Relaxed structures: Re(0001) on Sc2O3(110) (bixbyite structure)

The metal film is strained to fit the substrate, and the learned potential PET-MAD placed it. DFT then relaxed the substrate's upper half and the film's two nearest planes, with the rest of the film rigid.

The substrate's slab alone (96 O and 64 Sc atoms), relaxed in r2SCAN+rVV10:
160
Lattice="5.6656 8.0123 0 -11.3311 8.0123 0 0 0 32.2013" pbc="T T F"
O -3.72 6.732 5.508
O -5.975 9.213 5.5
O 2.523 9.213 5.5
O -6.553 14.744 5.508
Sc 1.056 5.086 5.617
O -8.065 7.026 5.58
O 0.433 7.026 5.58
Sc -1.777 13.098 5.617
O 2.112 3.327 5.669
O -0.721 11.339 5.669
O -0.839 4.728 5.83
Sc -1.653 6.725 5.796
Sc -7.3 10.675 5.793
Sc 1.199 10.674 5.793
O -3.671 12.741 5.83
Sc -4.486 14.737 5.796
O -10.475 8.684 5.874
O -1.977 8.684 5.874
Sc -4.054 8.734 5.96
Sc 4.444 8.734 5.96
O -3.653 3.979 7
Sc -6.903 7.855 7.01
Sc 1.595 7.855 7.01
O -6.486 11.991 7
Sc 1.361 2.012 7.245
O -6.36 5.746 7.156
O 2.139 5.746 7.156
Sc -1.472 10.024 7.245
O -0.69 2.316 7.304
Sc -4.261 5.977 7.326
O -3.523 10.328 7.304
Sc -7.094 13.989 7.326
O -7.857 9.677 7.42
O 0.641 9.677 7.42
Sc -1.625 4.112 7.621
Sc -4.458 12.124 7.621
O -2.196 6.198 7.683
O -4.843 7.965 7.674
O 3.655 7.965 7.674
O -5.028 14.211 7.683
O -7.677 7.304 8.915
O 0.821 7.304 8.915
O -10.514 8.743 8.933
O -2.015 8.743 8.933
Sc -7.31 11.159 8.887
Sc 1.189 11.159 8.887
O 1.894 3.238 8.996
O -0.939 11.25 8.996
Sc -1.202 1.279 9.107
Sc -6.884 5.287 9.134
Sc 1.614 5.287 9.134
Sc -4.035 9.291 9.107
O -0.41 4.862 9.195
O -3.243 12.874 9.195
O -2.437 3.002 9.269
O -4.722 5.174 9.267
O -5.269 11.015 9.269
O -7.555 13.187 9.267
Sc -9.705 6.878 9.362
Sc -1.206 6.878 9.362
O -4.995 8.108 10.507
O 3.503 8.108 10.507
Sc -9.721 9.876 10.559
Sc -1.223 9.876 10.559
O -7.57 10.054 10.587
O 0.928 10.054 10.587
Sc -1.422 4.009 10.836
O -2.42 5.863 10.77
Sc -7.082 8.01 10.808
Sc 1.416 8.01 10.808
Sc -4.255 12.021 10.836
O -5.253 13.876 10.77
O -0.412 2.149 10.91
O -3.245 10.161 10.91
O -6.601 5.97 11.083
O 1.897 5.97 11.083
Sc -4.452 6.153 11.085
Sc 4.046 6.153 11.085
O -9.168 7.912 11.157
O -0.669 7.912 11.157
Sc -1.623 1.147 12.319
Sc -4.455 9.16 12.319
O 1.894 2.821 12.402
O -0.41 4.99 12.41
O -0.939 10.833 12.402
O -3.242 13.002 12.41
O -2.429 3.14 12.473
O -5.262 11.152 12.473
Sc -1.621 6.715 12.57
Sc -7.292 10.733 12.59
Sc 1.206 10.733 12.59
Sc -4.453 14.727 12.57
O -4.739 4.774 12.662
O -3.655 7.283 12.732
O 4.844 7.283 12.732
O -6.488 8.734 12.72
O 2.011 8.734 12.72
O -7.571 12.787 12.662
Sc -6.884 4.873 12.848
Sc 1.614 4.873 12.848
O -0.678 1.776 14.045
O -9.3 7.996 13.977
O -0.802 7.995 13.977
O -3.51 9.788 14.045
Sc -1.214 3.85 14.051
Sc -4.047 11.862 14.051
Sc 1.414 2.002 14.259
Sc -4.259 6.008 14.293
Sc 4.239 6.008 14.293
O -6.333 6.34 14.259
O 2.166 6.34 14.259
Sc -1.419 10.014 14.259
O -2.172 5.66 14.366
O -5.005 13.672 14.366
Sc -7.302 8.164 14.513
Sc 1.196 8.164 14.513
O -7.841 10.243 14.574
O 0.657 10.243 14.574
O 0.822 4.009 14.651
O -2.011 12.021 14.651
Sc -1.652 7.105 15.805
Sc -4.485 15.118 15.805
O -2.044 3.248 15.867
O -4.857 4.715 15.919
O -3.761 7.242 15.9
O 4.737 7.241 15.9
O -4.877 11.261 15.867
O -7.69 12.728 15.919
Sc -1.217 1.267 16.063
Sc -6.862 5.294 16.142
Sc 1.636 5.294 16.142
O -10.402 9.21 16.133
O -1.903 9.21 16.133
Sc -4.05 9.279 16.063
O -8.081 7.011 16.218
O 0.417 7.011 16.218
O -6.116 8.893 16.156
O 2.382 8.893 16.156
Sc -6.947 10.852 16.459
Sc 1.552 10.852 16.459
O 0.706 4.085 17.477
Sc -4.012 5.781 17.463
O -1.918 5.99 17.459
O -2.127 12.097 17.477
Sc -6.845 13.793 17.463
O -4.751 14.003 17.459
Sc -1.465 3.984 17.646
Sc -7.094 7.986 17.61
Sc 1.405 7.986 17.61
Sc -4.298 11.996 17.646
Sc 1.151 2.216 17.805
O -5.894 6.429 17.837
O 2.604 6.429 17.837
O -8.177 9.72 17.816
O 0.322 9.72 17.816
Sc -1.681 10.229 17.805
O -0.846 1.957 17.983
O -3.678 9.97 17.983
O -3.442 3.921 18.063
O -6.275 11.934 18.063

The strained film alone (80 Re atoms), relaxed in r2SCAN+rVV10:
80
Lattice="5.6656 8.0123 0 -11.3311 8.0123 0 0 0 32.2013" pbc="T T F"
Re -1.623 1.78 20.383
Re 0.926 2.982 20.383
Re -3.889 3.382 20.383
Re -1.34 4.584 20.383
Re -6.156 4.985 20.383
Re 1.21 5.786 20.383
Re -3.606 6.187 20.383
Re -8.422 6.587 20.383
Re 3.759 6.988 20.383
Re -1.057 7.389 20.383
Re -5.872 7.789 20.383
Re -10.688 8.19 20.383
Re 1.493 8.591 20.383
Re -3.323 8.991 20.383
Re -8.139 9.392 20.383
Re -0.773 10.193 20.383
Re -5.589 10.594 20.383
Re -3.04 11.795 20.383
Re -7.855 12.196 20.383
Re -5.306 13.398 20.383
Re -0.681 3.117 22.441
Re 1.869 4.319 22.441
Re -2.947 4.719 22.441
Re -0.398 5.921 22.441
Re -5.213 6.322 22.441
Re 2.152 7.123 22.441
Re -2.664 7.523 22.441
Re -7.48 7.924 22.441
Re 4.701 8.325 22.441
Re -0.114 8.725 22.441
Re -4.93 9.126 22.441
Re -9.746 9.527 22.441
Re 2.435 9.927 22.441
Re -2.381 10.328 22.441
Re -7.196 10.728 22.441
Re 0.169 11.53 22.441
Re -4.647 11.93 22.441
Re -2.097 13.132 22.441
Re -6.913 13.533 22.441
Re -4.363 14.735 22.441
Re -1.62 1.79 24.705
Re 0.929 2.992 24.705
Re -3.886 3.392 24.705
Re -1.337 4.594 24.705
Re -6.152 4.995 24.705
Re 1.213 5.796 24.705
Re -3.603 6.197 24.705
Re -8.419 6.597 24.705
Re 3.762 6.998 24.705
Re -1.053 7.399 24.705
Re -5.869 7.799 24.705
Re -10.685 8.2 24.705
Re 1.496 8.6 24.705
Re -3.32 9.001 24.705
Re -8.135 9.402 24.705
Re -0.77 10.203 24.705
Re -5.586 10.604 24.705
Re -3.036 11.805 24.705
Re -7.852 12.206 24.705
Re -5.303 13.408 24.705
Re -0.676 3.125 26.93
Re 1.874 4.327 26.93
Re -2.942 4.728 26.93
Re -0.393 5.93 26.93
Re -5.208 6.33 26.93
Re 2.157 7.132 26.93
Re -2.659 7.532 26.93
Re -7.474 7.933 26.93
Re 4.706 8.333 26.93
Re -0.109 8.734 26.93
Re -4.925 9.135 26.93
Re -9.741 9.535 26.93
Re 2.44 9.936 26.93
Re -2.375 10.336 26.93
Re -7.191 10.737 26.93
Re 0.174 11.538 26.93
Re -4.642 11.939 26.93
Re -2.092 13.141 26.93
Re -6.908 13.541 26.93
Re -4.358 14.743 26.93
